Relaxed point defects in Ti2Sn3O10 (Cmm2)

Each is one defect in a periodic cell, named by the atoms that it adds and removes. Nearby atoms may have rearranged, and its site needn't be the most stable one. Unless it was free, the lattice is the bulk crystal's, which may come from another functional.

C in place of one O atom (CO79Sn24Ti16, charge +2), loosely relaxed in r2SCAN:
120
Lattice="6.6335 -6.6432 0 -6.6335 -6.6432 0 0 0 -15.5515" pbc="T T T"
Ti 3.322 -9.935 -15.542
Ti -0.01 -6.653 -15.547
Ti 3.317 -3.328 -15.542
Sn -3.316 -6.63 -14.057
O 0 -12.027 -14.038
Sn 0.009 -9.947 -14.031
O -3.333 -8.711 -14.038
O 3.307 -8.711 -14.041
O 0.016 -7.869 -14.035
Sn 3.31 -6.637 -14.037
O 0.002 -5.382 -14.032
O -3.309 -4.555 -14.023
O 3.317 -4.559 -14.025
Sn 0.008 -3.306 -14.024
O 0.021 -1.232 -14.042
Ti -3.319 -9.936 -12.56
Ti -6.618 -6.642 -12.575
Ti 0.032 -6.594 -12.553
O 1.356 -9.952 -12.487
O -1.355 -9.915 -12.505
O 4.685 -6.663 -12.521
O -4.656 -6.627 -12.508
O -1.953 -6.645 -12.522
O 1.984 -6.623 -12.48
Ti -3.319 -3.333 -12.543
O -1.34 -3.274 -12.486
O 1.348 -3.3 -12.471
O -0.046 -11.948 -11.048
O -3.319 -8.703 -10.968
O 3.318 -8.666 -10.982
O 0.018 -7.902 -11.003
Sn -3.276 -6.636 -10.978
O -0.018 -5.343 -10.982
O -3.249 -4.56 -10.989
O 3.356 -4.618 -11.017
O 0.02 -1.224 -10.959
Sn -0.018 -9.923 -10.944
Sn 3.389 -6.645 -10.947
Sn -0.014 -3.277 -10.916
Sn 0.051 -13.14 -9.437
Sn 3.327 -9.914 -9.383
Sn 0 -6.665 -9.407
O -4.555 -6.51 -9.423
Sn 3.313 -3.389 -9.419
O 1.261 -9.998 -9.312
O -1.288 -9.92 -9.27
O -2.031 -6.678 -9.327
O 4.647 -6.655 -9.257
O 2.066 -6.602 -9.334
O 1.279 -3.325 -9.299
O -1.243 -3.231 -9.236
Ti -3.254 -6.409 -7.852
Ti 0.044 -9.85 -7.797
O 3.274 -8.592 -7.772
O 0.083 -7.973 -7.789
Ti 3.208 -6.685 -7.841
O 0.014 -5.356 -7.809
O 3.335 -4.602 -7.787
Ti 0.058 -3.534 -7.776
O 0.075 -12.047 -7.707
O -3.355 -4.559 -7.74
O -3.722 -8.563 -7.573
O 0.656 -1.323 -7.511
C -4.698 -7.658 -7.347
O -1.878 -6.674 -6.456
O -1.336 -9.977 -6.385
O 2.012 -6.593 -6.373
O -1.298 -3.23 -6.412
O 1.32 -9.949 -6.346
Ti 3.331 -9.915 -6.26
O 4.608 -6.653 -6.332
O 1.335 -3.518 -6.302
Ti -0.049 -6.655 -6.234
Ti 6.394 -6.503 -6.217
Ti 3.326 -3.525 -6.208
Sn -3.46 -6.704 -4.898
O -3.293 -4.566 -4.855
O 0 -11.995 -4.788
Sn -0.015 -9.93 -4.774
O -3.315 -8.783 -4.828
O 3.304 -8.692 -4.78
O 0.04 -7.904 -4.788
O -0.032 -5.366 -4.793
Sn -0.01 -3.299 -4.771
O 0.044 -1.241 -4.823
Sn 3.231 -6.68 -4.731
O 3.357 -4.65 -4.724
O -2.094 -6.674 -3.27
O -1.295 -9.953 -3.179
O 1.285 -9.983 -3.186
O 4.589 -6.668 -3.185
O -4.643 -6.637 -3.17
O -1.298 -3.289 -3.184
O 1.282 -3.315 -3.171
Sn -3.323 -9.929 -3.113
Sn -0.069 -6.627 -3.136
O 1.975 -6.636 -3.144
Sn -3.325 -3.355 -3.14
Sn -0.018 -0.039 -3.119
Sn -0.002 -9.965 -1.574
Sn -3.318 -6.632 -1.605
Sn 3.305 -6.639 -1.567
Sn -0.01 -3.328 -1.561
O -0.027 -12.015 -1.53
O -3.322 -8.677 -1.502
O 3.305 -8.695 -1.528
O -0.024 -7.911 -1.524
O -0.045 -5.365 -1.526
O -3.3 -4.594 -1.522
O 3.32 -4.585 -1.519
O -0.012 -1.284 -1.5
Ti 0.002 -13.264 -0.002
O -1.349 -9.959 -0.014
O 1.348 -9.964 -0.024
O -4.67 -6.617 -0.035
O -1.97 -6.641 -0.034
O 1.957 -6.629 -0.02
O 4.66 -6.635 -0.019
O -1.352 -3.308 -0.003
O 1.349 -3.333 -0.015

C in place of one O atom (CO79Sn24Ti16, charge +4), loosely relaxed in r2SCAN:
120
Lattice="6.6335 -6.6432 0 -6.6335 -6.6432 0 0 0 -15.5515" pbc="T T T"
Ti 3.312 -9.921 -15.546
Ti 0.005 -6.656 -15.541
Ti 3.307 -3.339 -15.542
O 0.014 -1.231 -14.051
O -0.006 -12.03 -14.041
Sn 0 -9.946 -14.037
O -3.332 -8.712 -14.038
O 3.305 -8.713 -14.041
O 0.015 -7.867 -14.027
Sn -3.303 -6.632 -14.034
Sn 3.306 -6.637 -14.041
O -0.001 -5.381 -14.027
O -3.307 -4.556 -14.023
O 3.315 -4.558 -14.026
Sn -0.002 -3.31 -14.026
Ti -3.324 -9.928 -12.574
Ti 0.016 -6.593 -12.564
Ti -3.326 -3.342 -12.565
Ti 0.002 -0.004 -12.602
O -1.362 -9.904 -12.504
O 1.353 -9.949 -12.494
O 4.685 -6.669 -12.523
O -4.673 -6.634 -12.505
O -1.965 -6.648 -12.488
O 1.973 -6.624 -12.489
O -1.349 -3.271 -12.479
O 1.344 -3.287 -12.472
O -0.04 -11.927 -11.059
Sn -0.02 -9.907 -10.957
O 3.305 -8.66 -10.982
O 0.026 -7.897 -10.991
Sn 3.369 -6.651 -10.976
Sn -3.331 -6.648 -10.975
O -0.018 -5.334 -10.977
O -3.287 -4.578 -10.972
O 3.357 -4.635 -11.019
O -3.342 -8.705 -10.948
Sn -0.017 -3.268 -10.923
O 0.026 -1.211 -10.931
Sn 0.042 -13.094 -9.466
Sn 3.306 -9.903 -9.404
O -2.018 -6.682 -9.353
Sn 0.036 -6.649 -9.426
Sn 3.286 -3.418 -9.432
O 1.241 -9.983 -9.29
O -1.306 -9.929 -9.265
O 2.076 -6.594 -9.314
O -4.557 -6.547 -9.321
O 1.252 -3.386 -9.282
O 4.636 -6.667 -9.248
O -1.26 -3.224 -9.234
Ti 3.271 -6.675 -7.881
Ti -3.084 -6.358 -7.888
Ti -0.013 -9.84 -7.815
O 3.26 -8.6 -7.757
O 0.014 -7.94 -7.772
O -0.096 -5.389 -7.78
O -3.311 -4.564 -7.762
O 3.339 -4.624 -7.766
Ti -0.003 -3.551 -7.79
O 0.035 -12.057 -7.715
O -3.725 -8.56 -7.716
O 0.693 -1.345 -7.49
C -4.679 -7.707 -7.404
O -1.362 -9.955 -6.38
O 1.307 -9.94 -6.364
O -2.071 -6.677 -6.368
O -1.311 -3.216 -6.408
Ti 3.274 -9.88 -6.272
O 4.588 -6.67 -6.329
O 1.989 -6.609 -6.339
O 1.334 -3.532 -6.325
Ti 0.088 -6.665 -6.236
Ti 6.377 -6.509 -6.228
Ti 3.294 -3.526 -6.211
O -3.346 -4.639 -4.869
O 0.097 -1.231 -4.851
O 0.023 -12 -4.822
Sn -0.025 -9.931 -4.779
O -3.39 -8.7 -4.845
O 3.295 -8.719 -4.787
O -0.005 -7.887 -4.796
O -0.07 -5.383 -4.811
O 3.36 -4.629 -4.751
Sn -0.014 -3.299 -4.78
Sn -3.196 -6.679 -4.695
Sn 3.278 -6.686 -4.723
O 1.277 -9.971 -3.203
O -1.311 -9.934 -3.199
O 4.626 -6.67 -3.2
O -4.579 -6.624 -3.207
O 2.023 -6.633 -3.159
O -1.307 -3.302 -3.202
O 1.276 -3.34 -3.189
Sn -3.336 -9.918 -3.109
O -1.995 -6.674 -3.121
Sn 0.015 -6.61 -3.102
Sn -3.333 -3.371 -3.133
Sn 0.024 -0.035 -3.136
O 0.001 -12.017 -1.556
Sn -0.01 -9.964 -1.578
Sn 3.344 -6.64 -1.563
Sn -0.016 -3.32 -1.564
O -3.34 -8.67 -1.508
O 3.311 -8.696 -1.54
O 0.013 -7.912 -1.517
Sn -3.324 -6.634 -1.533
O -0.01 -5.354 -1.508
O -3.31 -4.603 -1.523
O 3.327 -4.587 -1.531
O 0.022 -1.278 -1.526
Ti 0.004 -13.264 -0.009
O -1.353 -9.962 -0.023
O 1.346 -9.966 -0.027
O -4.672 -6.616 -0.003
O -1.958 -6.644 -0.008
O 1.972 -6.631 -0.03
O 4.675 -6.637 -0.016
O -1.357 -3.3 -0.01
O 1.347 -3.329 -0.015

C in place of one O atom (CO79Sn24Ti16, charge +1, atomic moments summing to 0.7 μB), loosely relaxed in r2SCAN:
120
Lattice="6.6335 -6.6432 0 -6.6335 -6.6432 0 0 0 -15.5515" pbc="T T T"
O -3.311 -8.724 -14.052
O 0.004 -12.045 -14.04
Sn 0.007 -9.969 -14.037
O 3.317 -8.735 -14.039
O -0.002 -7.892 -14.046
Sn 3.315 -6.658 -14.046
Sn -3.306 -6.646 -14.04
O 0.005 -5.404 -14.042
O -3.315 -4.577 -14.039
O 3.315 -4.576 -14.045
Sn 0.001 -3.326 -14.035
O 0.005 -1.25 -14.044
Ti -3.318 -9.953 -12.589
Ti 0 -0.004 -12.553
O -1.349 -9.956 -12.502
O 1.351 -9.973 -12.493
O -4.662 -6.665 -12.511
O -1.969 -6.664 -12.491
O 1.976 -6.671 -12.508
O 4.68 -6.669 -12.522
Ti 0.013 -6.648 -12.55
Ti -3.319 -3.364 -12.548
O -1.348 -3.329 -12.498
O 1.354 -3.311 -12.499
O 3.329 -4.656 -11.087
O 0.006 -12.008 -10.995
O -3.318 -8.736 -10.981
O 3.329 -8.7 -11.005
O 0.029 -7.917 -11
Sn -3.335 -6.676 -10.953
Sn 3.353 -6.683 -10.964
O 0.027 -5.366 -11.009
O -3.314 -4.605 -10.99
O 0.007 -1.264 -10.991
Sn -0.014 -9.962 -10.936
Sn -0.003 -3.313 -10.937
Sn 3.304 -3.486 -9.481
Sn 3.306 -9.932 -9.394
O -1.987 -6.698 -9.362
Sn -6.566 -6.631 -9.37
Sn 0.078 -6.64 -9.396
O 1.255 -9.966 -9.314
O -1.313 -9.919 -9.296
O -4.516 -6.625 -9.299
O 2.101 -6.595 -9.331
O 4.617 -6.574 -9.319
O -1.28 -3.369 -9.322
O 1.294 -3.296 -9.312
Ti -3.053 -6.388 -7.859
Ti 0.013 -9.917 -7.791
O 3.318 -8.606 -7.794
O 0.046 -7.957 -7.785
Ti 3.368 -6.645 -7.82
O 0.002 -5.319 -7.803
O -3.329 -4.578 -7.755
O 3.316 -4.524 -7.763
Ti -0.02 -3.301 -7.8
O -0.103 -1.365 -7.83
O 0.054 -11.966 -7.736
O -3.896 -8.174 -7.157
C -4.615 -7.239 -6.531
O -1.371 -9.91 -6.409
O 1.323 -9.923 -6.377
Ti 6.606 -6.658 -6.352
O -1.899 -6.589 -6.398
O 2.021 -6.603 -6.389
O 4.607 -6.646 -6.374
O -1.351 -3.312 -6.371
Ti 3.318 -9.856 -6.271
Ti 0.066 -6.601 -6.333
O 1.283 -3.385 -6.337
Ti 3.271 -3.335 -6.211
O 0.069 -12.015 -4.85
Sn -0.026 -9.957 -4.801
O 3.314 -8.674 -4.781
O 0.014 -7.909 -4.823
Sn -3.334 -6.642 -4.807
Sn 3.299 -6.63 -4.779
O 0.018 -5.374 -4.801
O -3.336 -4.563 -4.844
O 3.3 -4.588 -4.783
Sn -0.029 -3.323 -4.769
O -0.029 -1.276 -4.79
O -3.248 -8.738 -4.722
Sn 0.002 -13.278 -3.174
O -1.288 -10.014 -3.179
O 1.283 -9.96 -3.195
Sn -0.012 -6.653 -3.17
O -4.61 -6.632 -3.16
O -2.041 -6.618 -3.205
O 2.022 -6.644 -3.178
O 4.605 -6.609 -3.193
Sn -3.332 -3.356 -3.15
O -1.31 -3.339 -3.174
O 1.283 -3.325 -3.17
Sn 3.314 -3.33 -3.111
Sn 0.005 -9.973 -1.583
Sn 3.322 -6.66 -1.586
Sn -3.314 -6.644 -1.584
Sn -0.008 -3.326 -1.577
O 0.004 -12.021 -1.528
O -3.304 -8.694 -1.507
O 3.319 -8.706 -1.536
O -0.016 -7.922 -1.539
O -0.005 -5.381 -1.533
O -3.322 -4.6 -1.517
O 3.311 -4.608 -1.511
O -0.012 -1.272 -1.534
O -1.346 -9.977 -0.023
O 1.352 -9.963 -0.026
Ti 3.319 -9.953 -0.002
O -4.661 -6.652 -0.021
O 1.967 -6.659 -0.033
O 4.664 -6.654 -0.028
O -1.966 -6.644 -0.027
Ti 0.001 -6.648 -0.013
O -1.35 -3.326 -0.019
O 1.349 -3.327 -0.024
Ti 3.321 -3.336 -0.009
Ti 0.006 -0.01 -0.015

C in place of one O atom (CO79Sn24Ti16, charge +3, atomic moments summing to 0.8 μB), loosely relaxed in r2SCAN:
120
Lattice="6.6335 -6.6432 0 -6.6335 -6.6432 0 0 0 -15.5515" pbc="T T T"
Ti 3.317 -9.93 -15.549
Ti -0.002 -6.658 -15.543
Ti 3.312 -3.335 -15.541
O -0.002 -12.03 -14.043
Sn 0.005 -9.948 -14.035
O -3.331 -8.714 -14.038
O 3.306 -8.713 -14.045
O 0.015 -7.869 -14.031
Sn -3.308 -6.633 -14.048
Sn 3.308 -6.639 -14.04
O 0.002 -5.383 -14.032
O -3.308 -4.557 -14.028
O 3.315 -4.561 -14.025
Sn 0.004 -3.31 -14.025
O 0.016 -1.232 -14.046
Ti -3.32 -9.936 -12.565
Ti -6.626 -6.644 -12.588
Ti 0.027 -6.593 -12.557
Ti -3.321 -3.337 -12.558
O 1.354 -9.954 -12.491
O -1.357 -9.915 -12.505
O 4.685 -6.662 -12.523
O -4.666 -6.628 -12.514
O -1.956 -6.644 -12.509
O 1.982 -6.622 -12.481
O -1.344 -3.274 -12.483
O 1.347 -3.296 -12.471
O -0.04 -11.944 -11.043
O -3.331 -8.699 -10.963
O 3.313 -8.659 -10.986
O 0.025 -7.902 -10.999
Sn -3.308 -6.638 -10.986
Sn 3.386 -6.642 -10.956
O -0.013 -5.336 -10.979
O -3.265 -4.565 -10.983
O 3.355 -4.618 -11.008
Sn -0.019 -9.92 -10.949
Sn -0.014 -3.271 -10.919
O 0.025 -1.218 -10.949
Sn 0.053 -13.133 -9.439
Sn 3.321 -9.903 -9.398
O -2.021 -6.684 -9.353
Sn 0.019 -6.656 -9.418
O -4.55 -6.526 -9.38
Sn 3.303 -3.382 -9.418
O 1.252 -9.982 -9.3
O -1.297 -9.917 -9.268
O 2.069 -6.597 -9.324
O 1.27 -3.337 -9.285
O 4.641 -6.662 -9.248
O -1.247 -3.219 -9.234
Ti 3.225 -6.673 -7.853
Ti -3.168 -6.385 -7.895
Ti 0.021 -9.845 -7.808
O 3.263 -8.597 -7.764
O 0.036 -7.949 -7.777
O -0.045 -5.365 -7.797
O -3.327 -4.561 -7.762
O 3.334 -4.608 -7.779
Ti 0.04 -3.531 -7.779
O 0.049 -12.04 -7.71
O -3.707 -8.54 -7.592
O 0.7 -1.296 -7.464
C -4.661 -7.665 -7.252
O -1.35 -9.966 -6.38
O 1.311 -9.94 -6.361
O -1.98 -6.659 -6.392
O 1.99 -6.601 -6.362
O -1.306 -3.221 -6.409
Ti 3.308 -9.893 -6.277
O 4.592 -6.661 -6.33
O 1.335 -3.523 -6.313
Ti -0.009 -6.655 -6.236
Ti 6.383 -6.508 -6.226
Ti 3.321 -3.522 -6.213
O -3.339 -4.624 -4.879
O 0.015 -12 -4.805
Sn -0.019 -9.934 -4.779
O -3.348 -8.749 -4.822
O 3.298 -8.714 -4.788
O 0.012 -7.895 -4.801
Sn -3.318 -6.707 -4.806
O -0.045 -5.374 -4.805
Sn -0.009 -3.295 -4.776
O 0.057 -1.237 -4.828
Sn 3.246 -6.684 -4.731
O 3.356 -4.64 -4.739
O 1.28 -9.976 -3.197
O -1.302 -9.947 -3.19
O -2.047 -6.671 -3.21
O 4.6 -6.67 -3.196
O -4.612 -6.634 -3.205
O 1.993 -6.641 -3.154
O -1.306 -3.311 -3.198
O 1.278 -3.332 -3.178
Sn -3.33 -9.934 -3.109
Sn -0.032 -6.621 -3.121
Sn -3.331 -3.377 -3.145
Sn -0.001 -0.039 -3.13
Sn -0.007 -9.967 -1.578
Sn -3.322 -6.639 -1.582
Sn 3.323 -6.648 -1.568
Sn -0.016 -3.327 -1.566
O -0.012 -12.019 -1.545
O -3.33 -8.678 -1.507
O 3.31 -8.704 -1.541
O -0.01 -7.914 -1.523
O -0.029 -5.363 -1.518
O -3.308 -4.605 -1.527
O 3.322 -4.593 -1.523
O 0.002 -1.283 -1.517
Ti 0.004 -13.267 -0.006
O -1.351 -9.962 -0.019
O 1.347 -9.965 -0.029
O -4.669 -6.623 -0.027
O -1.967 -6.646 -0.028
O 1.964 -6.637 -0.027
O 4.667 -6.641 -0.02
O -1.354 -3.307 -0.008
O 1.347 -3.331 -0.017

C in place of one O atom (CO79Sn24Ti16, charge -1, atomic moments summing to 0.6 μB), loosely relaxed in r2SCAN:
120
Lattice="6.6335 -6.6432 0 -6.6335 -6.6432 0 0 0 -15.5515" pbc="T T T"
Ti -3.315 -9.963 -15.549
Ti 6.631 -6.644 -15.546
Ti -3.315 -3.325 -15.549
O -0.001 -12.041 -14.033
Sn 0.002 -9.965 -14.035
O -3.313 -8.721 -14.038
O 3.318 -8.719 -14.039
O 0.003 -7.89 -14.047
Sn -3.314 -6.644 -14.044
Sn 3.317 -6.644 -14.034
O 0.003 -5.398 -14.047
O -3.314 -4.567 -14.038
O 3.318 -4.569 -14.039
Sn 0.002 -3.322 -14.035
O -0.001 -1.246 -14.033
Ti -3.314 -9.966 -12.523
O -1.343 -9.969 -12.498
O 1.351 -9.969 -12.502
Ti -6.631 -6.643 -12.518
O -4.66 -6.644 -12.507
O -1.965 -6.643 -12.51
Ti 0.007 -6.643 -12.525
O 1.978 -6.643 -12.498
O 4.67 -6.643 -12.5
Ti -3.314 -3.321 -12.523
O -1.344 -3.319 -12.498
O 1.352 -3.319 -12.502
O 0.006 -12.019 -10.997
O -3.317 -8.702 -11.012
O 3.321 -8.694 -11.001
O 0.024 -7.92 -11.023
O 0.025 -5.368 -11.024
O -3.318 -4.584 -11.012
O 3.322 -4.592 -11.001
O 0.006 -1.269 -10.998
Sn 0.008 -9.969 -10.933
Sn -3.312 -6.643 -10.94
Sn 3.334 -6.643 -10.928
Sn 0.008 -3.318 -10.934
Sn -3.315 -9.96 -9.367
O -1.999 -6.642 -9.398
Sn 0.022 -6.644 -9.382
Sn -3.315 -3.325 -9.368
O 1.276 -9.978 -9.32
O -1.271 -9.944 -9.331
Sn -6.594 -6.646 -9.347
O -4.559 -6.644 -9.339
O 2.049 -6.643 -9.336
O 4.604 -6.643 -9.321
O -1.271 -3.342 -9.333
O 1.277 -3.308 -9.322
O -0.06 -11.939 -7.783
Ti -0.011 -9.999 -7.795
O -3.288 -8.646 -7.753
O 3.316 -8.645 -7.774
O 0.011 -7.971 -7.779
Ti -3.227 -6.645 -7.784
Ti 3.331 -6.647 -7.792
O 0.011 -5.313 -7.782
O -3.286 -4.638 -7.755
O 3.315 -4.639 -7.774
Ti -0.009 -3.312 -7.797
O -0.06 -1.349 -7.781
O -1.321 -9.962 -6.37
O 1.325 -9.983 -6.375
Ti 0 -6.655 -6.357
C -4.697 -6.639 -6.449
O 1.981 -6.643 -6.389
O 4.559 -6.64 -6.371
O -1.319 -3.326 -6.372
O 1.324 -3.307 -6.376
Ti 6.6 -6.661 -6.302
O -1.907 -6.642 -6.344
Ti -3.319 -3.329 -6.333
Ti 3.316 -3.322 -6.334
O -0.056 -12.007 -4.78
Sn 0.001 -9.964 -4.787
O -3.292 -8.725 -4.8
O 3.3 -8.686 -4.799
O 0.031 -7.923 -4.798
Sn -3.368 -6.644 -4.81
Sn 3.266 -6.643 -4.783
O 0.031 -5.37 -4.795
O -3.291 -4.561 -4.799
O 3.299 -4.601 -4.799
Sn 0.002 -3.335 -4.787
O -0.055 -1.289 -4.778
O -1.288 -9.96 -3.171
O 1.291 -9.981 -3.171
Sn 3.319 -9.954 -3.164
O -2.056 -6.644 -3.202
Sn -0.028 -6.644 -3.179
O 2.005 -6.645 -3.158
O 4.582 -6.645 -3.174
Sn 6.612 -6.643 -3.16
O -1.288 -3.329 -3.171
O 1.29 -3.309 -3.171
Sn 3.319 -3.33 -3.166
O -4.633 -6.645 -3.139
Sn -0.002 -9.964 -1.58
Sn -3.323 -6.643 -1.587
Sn 3.308 -6.643 -1.578
Sn -0.002 -3.323 -1.579
O -0.018 -12.016 -1.513
O -3.313 -8.699 -1.521
O 3.315 -8.695 -1.52
O -0.011 -7.912 -1.531
O -0.01 -5.375 -1.53
O -3.313 -4.588 -1.521
O 3.315 -4.592 -1.521
O -0.018 -1.271 -1.514
O -1.348 -9.964 -0.018
O 1.347 -9.967 -0.022
O -4.668 -6.644 -0.02
O -1.972 -6.644 -0.03
Ti -0.002 -6.643 -0.002
O 1.966 -6.643 -0.02
O 4.659 -6.643 -0.018
O -1.348 -3.323 -0.018
O 1.348 -3.321 -0.022

Fe in place of one Ti atom (FeO80Sn24Ti15, charge -2, atomic moments summing to 3.9 μB), loosely relaxed in r2SCAN:
120
Lattice="6.6335 -6.6432 0 -6.6335 -6.6432 0 0 0 -15.5515" pbc="T T T"
Ti -3.315 -9.964 -15.544
Ti -6.632 -6.642 -15.546
Ti 0.001 -6.643 -15.546
Ti -3.315 -3.321 -15.543
O -3.317 -8.713 -14.05
O 3.318 -8.712 -14.05
O -3.315 -4.573 -14.05
O 3.317 -4.573 -14.05
O 0.001 -12.034 -14.048
Sn 0.001 -9.964 -14.032
O 0.001 -7.895 -14.048
Sn -3.316 -6.643 -14.035
Sn 3.318 -6.642 -14.035
O 0.001 -5.391 -14.049
Sn 0.001 -3.321 -14.031
O 0.001 -1.251 -14.049
Ti 0.001 -13.278 -12.526
Ti -3.316 -9.964 -12.522
O -1.347 -9.964 -12.5
O 1.349 -9.964 -12.5
Ti 0.001 -6.65 -12.526
O -4.663 -6.64 -12.502
O -1.969 -6.646 -12.502
O 1.97 -6.646 -12.502
O 4.665 -6.639 -12.502
Ti -3.316 -3.321 -12.523
O -1.345 -3.321 -12.498
O 1.347 -3.321 -12.498
O 0.001 -12.03 -11.01
O -3.332 -8.69 -11.017
O 3.333 -8.69 -11.017
O 0.001 -7.899 -11.01
O 0.001 -5.37 -11.002
O -3.3 -4.596 -11.017
O 3.302 -4.596 -11.017
O 0.001 -1.273 -11.002
Sn 0.001 -9.964 -10.917
Sn -3.316 -6.643 -10.934
Sn 3.318 -6.643 -10.934
Sn 0.001 -3.321 -10.922
Sn -3.313 -9.964 -9.371
O -1.303 -9.965 -9.372
O 1.305 -9.965 -9.372
Sn 3.315 -9.965 -9.371
Sn 0.001 -6.635 -9.365
Sn 0.001 -0.007 -9.365
O -4.586 -6.648 -9.324
O -2.046 -6.638 -9.324
O 2.048 -6.638 -9.324
O 4.587 -6.648 -9.324
O -1.278 -3.321 -9.322
O 1.28 -3.321 -9.322
O 0.001 -12.003 -7.758
Fe 0.001 -9.965 -7.842
O -3.313 -8.635 -7.766
O 3.315 -8.635 -7.766
O 0.001 -7.926 -7.758
Ti -3.315 -6.643 -7.792
Ti 3.318 -6.643 -7.792
O 0.001 -5.311 -7.773
O -3.318 -4.651 -7.766
O 3.32 -4.651 -7.766
Ti 0.001 -3.322 -7.755
O 0.001 -1.332 -7.772
Ti 0.001 -13.251 -6.361
Ti 0.001 -6.679 -6.36
O -4.634 -6.64 -6.37
O -1.998 -6.646 -6.371
O 1.999 -6.646 -6.37
O 4.636 -6.64 -6.371
O -1.322 -3.321 -6.379
O 1.324 -3.321 -6.379
Ti -3.24 -9.965 -6.34
O -1.365 -9.964 -6.302
O 1.366 -9.964 -6.302
Ti 3.241 -9.965 -6.34
O 0.001 -12.026 -4.802
Sn 0.001 -9.965 -4.801
O -3.337 -8.687 -4.79
O 3.339 -8.687 -4.79
O 0.001 -7.902 -4.802
Sn -3.316 -6.643 -4.788
Sn 3.317 -6.643 -4.788
O 0.001 -5.363 -4.797
O -3.295 -4.599 -4.79
O 3.297 -4.599 -4.79
Sn 0.001 -3.321 -4.797
O 0.001 -1.279 -4.797
O -1.288 -9.964 -3.179
O 1.29 -9.964 -3.179
O -4.604 -6.637 -3.174
O -2.028 -6.648 -3.175
Sn 0.001 -6.628 -3.175
O 2.029 -6.648 -3.174
O 4.606 -6.637 -3.175
Sn -3.312 -3.321 -3.171
O -1.286 -3.321 -3.17
O 1.287 -3.321 -3.171
Sn 3.314 -3.321 -3.171
Sn 0.001 -0.014 -3.175
Sn 0.002 -9.964 -1.587
Sn -3.316 -6.642 -1.582
Sn 3.318 -6.643 -1.582
Sn 0.001 -3.321 -1.579
O 0.001 -12.02 -1.534
O -3.317 -8.694 -1.528
O 3.318 -8.694 -1.529
O 0.001 -7.909 -1.534
O 0.001 -5.372 -1.526
O -3.315 -4.591 -1.529
O 3.316 -4.591 -1.528
O 0.001 -1.27 -1.527
O -1.345 -9.964 -0.027
O 1.346 -9.965 -0.027
O -4.663 -6.641 -0.025
O -1.969 -6.644 -0.025
O 1.971 -6.644 -0.026
O 4.664 -6.641 -0.026
O -1.347 -3.321 -0.024
O 1.349 -3.321 -0.024

Fe in place of one Ti atom (FeO80Sn24Ti15, charge -4, atomic moments summing to 1.9 μB), loosely relaxed in r2SCAN:
120
Lattice="6.6335 -6.6432 0 -6.6335 -6.6432 0 0 0 -15.5515" pbc="T T T"
Ti -3.316 -9.964 -15.534
Ti 0.001 -6.643 -15.512
Ti -3.316 -3.322 -15.532
O -0.001 -7.942 -14.05
O 0.001 -5.344 -14.05
O 0.001 -12.043 -14.033
Sn 0.002 -9.989 -14.036
O -3.321 -8.698 -14.039
O 3.32 -8.697 -14.04
Sn -3.35 -6.643 -14.044
Sn 3.348 -6.643 -14.043
O -3.322 -4.589 -14.04
O 3.319 -4.588 -14.039
Sn 0.001 -3.296 -14.037
O -0.001 -1.242 -14.034
Ti 0 -6.643 -12.572
Ti -0.001 0.001 -12.611
O -1.349 -9.973 -12.492
O 1.348 -9.973 -12.491
O -4.668 -6.644 -12.476
O -1.982 -6.643 -12.504
O 1.981 -6.643 -12.503
O 4.667 -6.642 -12.476
Ti -3.316 -3.321 -12.548
O -1.348 -3.313 -12.493
O 1.349 -3.312 -12.492
Ti 3.318 -3.322 -12.547
O -0.001 -12.004 -10.989
O -3.312 -8.692 -10.985
O 3.313 -8.692 -10.984
O -0.001 -7.92 -10.986
O 0 -5.366 -10.986
O -3.313 -4.594 -10.984
O 3.313 -4.594 -10.985
O -0.001 -1.282 -10.989
Sn 0.001 -9.962 -10.934
Sn -3.307 -6.642 -10.938
Sn 3.308 -6.644 -10.937
Sn 0 -3.323 -10.934
Sn 0 -6.643 -9.378
Sn -3.317 -3.322 -9.371
Sn 3.316 -3.321 -9.37
Sn 0 0 -9.39
O -1.273 -9.963 -9.311
O 1.273 -9.963 -9.311
O -4.588 -6.643 -9.318
O -2.048 -6.643 -9.31
O 2.048 -6.643 -9.31
O 4.588 -6.643 -9.316
O -1.273 -3.323 -9.311
O 1.273 -3.323 -9.312
O 0 -11.963 -7.773
Ti -0.001 -9.963 -7.803
O -3.318 -8.639 -7.77
O 3.319 -8.639 -7.769
O -0.001 -7.969 -7.769
Ti -3.323 -6.643 -7.804
Ti 3.323 -6.643 -7.804
O 0 -5.317 -7.77
O -3.319 -4.647 -7.769
O 3.319 -4.648 -7.77
Ti -0.001 -3.324 -7.803
O 0 -1.323 -7.773
O -1.326 -9.967 -6.364
O 1.327 -9.966 -6.365
O -4.643 -6.643 -6.363
O -1.989 -6.643 -6.367
O 1.989 -6.644 -6.368
O 4.643 -6.643 -6.362
O -1.327 -3.321 -6.364
O 1.326 -3.32 -6.365
Ti -0.001 -6.643 -6.33
Ti -3.317 -3.322 -6.335
Ti 3.316 -3.321 -6.334
Ti -0.001 0 -6.336
O 0 -12.017 -4.799
Sn 0 -9.966 -4.791
O -3.308 -8.693 -4.798
O 3.309 -8.693 -4.8
O 0 -7.915 -4.791
Sn -3.308 -6.643 -4.79
Sn 3.306 -6.643 -4.79
O 0.001 -5.371 -4.791
O -3.309 -4.593 -4.799
O 3.308 -4.593 -4.799
Sn 0 -3.321 -4.791
O -0.001 -1.27 -4.799
O -1.286 -9.98 -3.183
O 1.287 -9.979 -3.183
O -4.604 -6.644 -3.198
O -2.036 -6.643 -3.173
O 2.036 -6.644 -3.173
O 4.604 -6.643 -3.199
Sn -3.317 -3.321 -3.163
O -1.287 -3.308 -3.184
O 1.287 -3.307 -3.183
Sn 3.317 -3.322 -3.163
Sn 0 -6.643 -3.142
Sn 0 -0.001 -3.145
Sn 0.001 -9.983 -1.572
Sn -3.35 -6.643 -1.57
Sn 3.351 -6.644 -1.571
Sn 0 -3.304 -1.573
O 0 -12.027 -1.534
O -3.315 -8.695 -1.546
O 3.316 -8.694 -1.546
O -0.001 -7.929 -1.54
O -0.001 -5.357 -1.54
O -3.316 -4.592 -1.546
O 3.316 -4.592 -1.545
O -0.002 -1.26 -1.535
O -1.351 -9.972 -0.025
O 1.35 -9.971 -0.026
O -4.704 -6.643 -0.031
O -1.99 -6.643 -0.029
O 1.988 -6.643 -0.031
O 4.702 -6.643 -0.029
O -1.35 -3.315 -0.026
O 1.35 -3.315 -0.026
Fe 0 0 -0.035
